Relaxed surfaces of RbNi2P2 (C2/m)

Miller indices refer to the conventional cell with roughly a = 5.1 Å, b = 6.2 Å, c = 6.6 Å, beta = 107.8°. A slab's termination, or an adsorbate's site, needn't be the most stable one. Unless it was free, the lattice is the bulk crystal's, which may come from another functional.

A (001) slab (12 Ni, 12 P and 6 Rb atoms), relaxed in r2SCAN:
30
Lattice="5.0761 0 0 0 6.2041 0 0 0 34.9168" pbc="T T F"
Rb 5.057 0 8.248
P 2.456 0 10.328
P 4.986 3.102 10.266
Ni 4.061 1.258 11.14
Ni 1.517 1.851 11.109
Ni 1.517 4.353 11.109
Ni 4.061 4.946 11.14
P 0.595 0 11.947
P 3.125 3.102 11.927
Rb 3.059 0 14.3
Rb 0.522 3.102 14.283
P 0.453 0 16.638
P 2.99 3.102 16.636
Ni 2.056 1.256 17.459
Ni 4.594 1.846 17.458
Ni 4.594 4.358 17.458
Ni 2.056 4.948 17.459
P 3.66 0 18.281
P 1.121 3.102 18.279
Rb 1.052 0 20.634
Rb 3.591 3.102 20.617
P 3.525 0 22.989
P 0.979 3.102 22.97
Ni 0.057 1.251 23.808
Ni 2.589 1.844 23.777
Ni 2.589 4.36 23.777
Ni 0.057 4.953 23.808
P 4.194 3.102 24.588
P 1.664 0 24.651
Rb 1.593 3.102 26.669

A (001) slab (6 Ni, 6 P and 3 Rb atoms), relaxed in r2SCAN with the first 5 atoms held:
15
Lattice="4.008 0 0 -0.7937 3.9287 0 0 0 32.5721" pbc="T T F"
P 1.563 1.911 14.289
Ni 2.397 0.018 15.114
Ni -0.457 2.353 15.114
P 0.376 0.46 15.938
Rb 1.939 2.37 18.283
P 2.817 3.443 7.993
Ni 3.673 1.564 8.752
Ni 0.806 3.91 8.752
P 1.644 2.009 9.608
Rb 0.002 0.003 11.909
P 0.285 0.348 20.632
Ni 2.278 0.787 21.451
Ni 0.32 2.389 21.451
P 2.299 2.81 22.322
Rb 0.653 0.799 24.426
